Relaxed point defects in Sc3RhO6 (R-3)

Each is one defect in a periodic cell, named by the atoms that it adds and removes. Nearby atoms may have rearranged, and its site needn't be the most stable one. Unless it was free, the lattice is the bulk crystal's, which may come from another functional.

Na in place of one Sc atom (NaO48Rh8Sc23, atomic moments summing to 1.9 μB), loosely relaxed in r2SCAN:
80
Lattice="0 0 -10.3168 -8.832 5.0992 -3.4389 8.832 5.0992 -3.4389" pbc="T T T"
O 0.58 8.762 -15.887
Sc -1.384 8.476 -15.076
O 2.63 7.818 -14.453
O -5.165 4.192 -13.061
O 3.68 4.172 -13.06
O -1.033 8.758 -13.044
O 7.246 5.167 -12.617
O 0.578 3.67 -12.455
O -1.541 5.324 -12.462
O 0.938 6.32 -12.46
Sc -3.624 5.609 -12.424
Sc 5.241 5.634 -12.443
Sc 2.252 7.973 -12.432
Rh 4.419 2.554 -12.032
Sc 2.167 4.773 -11.652
Sc -1.366 3.408 -11.645
Sc -6.663 4.777 -11.633
O -5.366 6.432 -11.599
O 3.436 6.427 -11.619
Sc -0.801 7.135 -11.639
O -2.882 7.433 -11.616
O 2.645 2.746 -11.019
O -3.395 3.998 -11.023
O 5.462 4.004 -11.008
O 0.748 8.539 -11
Rh -0.002 0.006 -10.311
Rh 4.393 7.647 -10.333
O -1.041 3.843 -9.704
O -7.073 4.933 -9.606
O 1.777 4.945 -9.634
O -0.733 6.722 -9.604
O 1.052 1.165 -9.142
Sc 2.228 2.869 -8.99
Sc -3.019 4.229 -8.986
Sc 5.782 4.259 -8.99
O -3.831 6.214 -9.001
O 4.991 6.208 -9.029
O 2.886 7.858 -8.964
Sc 0.817 8.148 -8.99
Rh 0.01 5.099 -8.597
Na -0.806 2.028 -8.22
O -2.983 2.336 -8.249
O -5.028 3.992 -8.169
O 3.844 3.972 -8.19
Sc -5.781 5.938 -8.192
Sc 3.053 5.92 -8.201
Sc -2.26 7.316 -8.196
O -0.934 8.984 -8.177
O 0.843 3.606 -7.563
O -1.765 5.283 -7.571
O 1.037 6.543 -7.574
O 7.042 5.25 -7.548
Rh 4.418 2.551 -6.866
O -5.453 6.199 -6.164
O 3.368 6.187 -6.186
O -2.645 7.452 -6.183
O -0.706 1.6 -6.044
O 2.88 2.756 -5.563
Sc 0.774 3.044 -5.592
O -3.473 3.771 -5.596
O 5.367 3.773 -5.553
Sc -2.168 5.421 -5.558
Sc 6.648 5.444 -5.537
Sc 1.369 6.805 -5.543
Rh 4.407 7.652 -5.17
Rh 0 0.001 -5.116
Sc -2.249 2.214 -4.784
O -0.957 3.886 -4.755
Sc -5.209 4.586 -4.759
Sc 3.605 4.584 -4.757
O -0.581 6.528 -4.762
O -7.314 4.89 -4.745
O 1.526 4.884 -4.744
O 5.126 6.03 -4.151
O 1.062 1.433 -4.107
O -3.676 6.02 -4.131
Rh -0.006 5.099 -3.45
O -2.643 2.372 -2.75
Sc 1.37 1.731 -2.105
O -0.58 1.436 -1.304

Na in place of one Sc atom (NaO48Rh8Sc23, charge -1, atomic moments summing to 1 μB), loosely relaxed in r2SCAN:
80
Lattice="0 0 -10.3168 -8.832 5.0992 -3.4389 8.832 5.0992 -3.4389" pbc="T T T"
O 0.58 8.761 -15.887
Sc -1.386 8.491 -15.079
O 2.626 7.814 -14.454
O -5.168 4.196 -13.061
O 3.678 4.174 -13.065
O -1.036 8.745 -13.045
O 7.236 5.171 -12.612
O 0.579 3.671 -12.453
O -1.542 5.326 -12.456
O 0.939 6.318 -12.454
Sc -3.623 5.61 -12.421
Sc 5.244 5.637 -12.439
Sc 2.249 7.977 -12.43
Rh 4.419 2.555 -12.032
Rh 0.002 10.194 -11.988
Sc 2.17 4.775 -11.653
Sc -1.364 3.409 -11.642
Sc -6.672 4.785 -11.634
O -5.362 6.434 -11.602
O 3.435 6.428 -11.63
Sc -0.794 7.14 -11.638
O -2.882 7.434 -11.616
O 2.64 2.747 -11.022
O -3.398 4 -11.022
O 5.458 4.012 -11.004
O 0.762 8.523 -10.993
Rh 4.393 7.648 -10.33
O -1.046 3.829 -9.708
O -7.064 4.934 -9.61
O 1.78 4.948 -9.637
O -0.743 6.725 -9.605
O 1.059 1.169 -9.132
Sc 2.222 2.866 -8.988
Sc -3.015 4.228 -8.985
Sc 5.788 4.263 -8.988
O -3.833 6.213 -8.994
O 4.992 6.208 -9.018
O 2.889 7.855 -8.956
Sc 0.815 8.152 -8.987
Rh 0.01 5.102 -8.6
Na -0.802 2.019 -8.221
O -2.981 2.34 -8.248
O -5.027 3.991 -8.177
O 3.848 3.97 -8.2
Sc -5.786 5.936 -8.193
Sc 3.053 5.917 -8.203
Sc -2.259 7.316 -8.195
O -0.941 8.978 -8.19
O 0.853 3.598 -7.561
O -1.765 5.281 -7.568
O 1.039 6.55 -7.569
O 7.036 5.247 -7.542
Rh 4.418 2.551 -6.865
O -5.449 6.196 -6.168
O 3.368 6.18 -6.186
O -2.64 7.452 -6.181
O -0.72 1.611 -6.046
O 2.879 2.756 -5.56
Sc 0.763 3.034 -5.596
O -3.471 3.773 -5.587
Sc -2.169 5.422 -5.555
O 5.362 3.772 -5.544
Sc 6.651 5.441 -5.536
Sc 1.365 6.805 -5.545
Rh 4.404 7.653 -5.173
Sc -2.243 2.212 -4.788
O -0.956 3.893 -4.761
Sc -5.206 4.587 -4.763
Sc 3.601 4.581 -4.758
O -7.302 4.889 -4.759
O -0.582 6.531 -4.763
O 1.524 4.883 -4.749
O 5.124 6.031 -4.152
O 1.064 1.442 -4.104
O -3.673 6.02 -4.125
Rh -0.007 5.102 -3.448
O -2.642 2.375 -2.748
Sc 1.372 1.725 -2.106
O -0.58 1.436 -1.313
Rh 0.002 0 -0.006

Na in place of one Sc atom (NaO108Rh18Sc53, charge -2), relaxed in r2SCAN:
180
Lattice="4.416 -7.6488 10.3168 -8.832 0 10.3168 -4.416 -7.6488 -10.3168" pbc="T T T"
O -5.139 -6.026 -6.044
Rh -4.41 -7.651 -5.116
O -3.646 -9.327 -4.124
O -6.214 -7.498 -4.111
O -3.349 -6.197 -4.107
O -1.529 -9.975 -2.137
Sc -3.618 -9.701 -2.11
O -7.885 -8.978 -2.116
Sc -6.581 -7.312 -2.11
Sc -3.043 -5.941 -2.11
O -3.836 -3.982 -2.119
O -0.575 -13.865 -1.331
Sc -1.352 -11.894 -1.308
Sc -6.671 -10.522 -1.324
O -5.367 -8.866 -1.311
Sc -9.631 -8.154 -1.32
Sc -0.796 -8.164 -1.322
O -11.697 -7.865 -1.341
O -2.885 -7.867 -1.315
O -4.993 -6.217 -1.31
Sc -5.784 -4.259 -1.331
Sc -2.25 -2.88 -1.324
O -0.956 -1.236 -1.347
O -3.399 -11.298 -0.711
O -8.091 -6.721 -0.69
O -1.771 -4.938 -0.693
Rh -4.413 -7.653 0.002
O -1.045 -11.473 0.603
O -7.056 -10.359 0.692
O -9.572 -8.566 0.699
O -0.751 -8.535 0.693
O -5.458 -4.014 0.694
O -2.647 -2.76 0.692
O -12.176 -6.482 1.2
Sc -2.991 -11.071 1.326
O -3.831 -9.085 1.318
O -5.946 -7.431 1.316
Sc -8.04 -7.135 1.331
O -3.468 -6.428 1.314
Sc -2.162 -4.775 1.326
Rh -8.835 -10.198 1.725
Rh 0.023 -10.165 1.718
Rh -4.422 -2.553 1.72
Na -0.789 -13.273 2.086
O -2.982 -12.951 2.074
O -5.025 -11.304 2.127
Sc -5.774 -9.364 2.108
Sc -2.251 -7.983 2.111
Sc -11.101 -7.95 2.108
O -0.949 -6.32 2.131
Sc -5.214 -5.606 2.112
O -7.296 -5.309 2.128
O -0.581 -3.676 2.119
Sc -1.388 -1.694 2.102
O -9.767 -6.314 2.15
O -10.617 -10.041 2.746
O -7.79 -8.738 2.743
O -3.673 -4.185 2.746
O -6.206 -2.379 2.748
O -8.093 -11.832 2.751
O 0.881 -11.697 2.769
O -1.766 -9.996 2.752
O 1.062 -8.705 2.765
O -3.392 -1.098 2.755
Rh -4.442 -12.742 3.421
Rh -8.828 -5.092 3.445
Rh -0.001 -5.101 3.442
O -5.453 -9.097 4.131
O -11.468 -7.817 4.147
O -2.635 -7.802 4.136
O -5.165 -6.011 4.135
O -1.041 -1.448 4.142
O -3.842 -14.179 4.741
Sc 0.767 -12.249 4.703
O -3.465 -11.516 4.725
O 0.951 -3.884 4.748
O -5.954 -12.53 4.789
Sc -8.031 -12.242 4.774
Sc -10.997 -9.867 4.761
Sc -2.16 -9.867 4.755
Sc -7.463 -8.48 4.76
Sc 1.377 -8.493 4.778
O -8.247 -6.525 4.761
O 0.581 -6.528 4.767
O -10.358 -4.893 4.764
O -1.53 -4.88 4.756
Sc -3.615 -4.582 4.763
O -7.876 -3.875 4.769
Sc -6.585 -2.215 4.769
Sc -3.045 -0.828 4.761
Rh -4.416 -7.639 5.157
Sc -2.234 -13.078 5.522
Sc -5.205 -10.705 5.539
Sc -0.79 -3.047 5.548
Sc -5.777 -14.454 5.555
O -9.78 -11.418 5.563
O -0.951 -11.389 5.559
O -7.299 -10.402 5.553
O 1.534 -10.409 5.584
O -9.408 -8.764 5.552
O -0.578 -8.758 5.569
Sc -10.208 -6.807 5.557
Sc -1.368 -6.808 5.552
Sc -6.666 -5.424 5.554
Sc 2.162 -5.428 5.564
O -5.363 -3.764 5.563
Sc -9.642 -3.073 5.56
O -2.888 -2.76 5.557
O -4.998 -1.117 5.569
O -7.794 -13.842 6.192
O -3.668 -9.267 6.178
O -6.199 -7.476 6.183
O 2.633 -7.476 6.196
O -3.383 -6.177 6.182
O -8.087 -1.635 6.192
Rh -8.83 -10.193 6.87
Rh 0.001 -10.194 6.882
Rh -4.413 -2.548 6.879
O -5.439 -14.202 7.57
O -2.615 -12.915 7.575
O -5.143 -11.109 7.559
O -9.857 -6.567 7.583
O -1.058 -6.568 7.569
O -7.038 -5.266 7.573
O 1.764 -5.272 7.57
O -9.571 -3.486 7.576
O -0.771 -3.46 7.569
Sc -7.459 -13.583 8.218
O -8.24 -11.625 8.175
O -1.534 -9.982 8.194
Sc -3.615 -9.683 8.196
O -7.879 -8.974 8.183
O 0.943 -8.981 8.212
Sc -6.581 -7.319 8.203
Sc 2.245 -7.313 8.227
Sc -3.049 -5.937 8.203
O -3.839 -3.982 8.194
O -5.939 -2.343 8.2
Sc -8.033 -2.039 8.209
Rh -4.407 -12.738 8.59
Rh -8.822 -5.106 8.601
Rh -0.019 -5.095 8.588
Sc -6.661 -10.528 8.986
O -5.362 -8.862 8.988
Sc -0.801 -8.156 9.003
O -2.891 -7.858 9.003
O -4.996 -6.215 9.003
Sc -5.784 -4.26 9
O -6.191 -12.549 9.598
O -3.375 -11.277 9.618
O -8.068 -6.731 9.624
O 0.713 -6.717 9.603
O -1.8 -4.929 9.622
O -7.787 -3.641 9.625
Rh -4.421 -7.65 10.319
Rh -8.828 -0.016 10.293
O -7.04 -10.339 10.989
O -0.752 -8.576 11.014
O -5.453 -4.014 11.017
O 2.808 -7.579 11.475
Sc -3.056 -11.033 11.639
O -3.843 -9.078 11.637
O -5.942 -7.441 11.641
Sc -8.033 -7.143 11.648
Sc 0.843 -7.109 11.641
O -3.479 -6.432 11.636
Sc -2.169 -4.768 11.646
Sc -7.468 -3.383 11.65
O -8.252 -1.449 11.622
Sc -6.631 -12.439 11.651
O -4.983 -11.324 12.425
Sc -5.796 -9.382 12.442
Sc -2.248 -7.976 12.432
O -0.985 -6.319 12.444
Sc -5.218 -5.613 12.441
O -7.302 -5.316 12.444
O -5.446 -9.121 14.464
O -2.633 -7.82 14.459
O -5.16 -6.024 14.46
Rh -4.416 -7.654 15.49
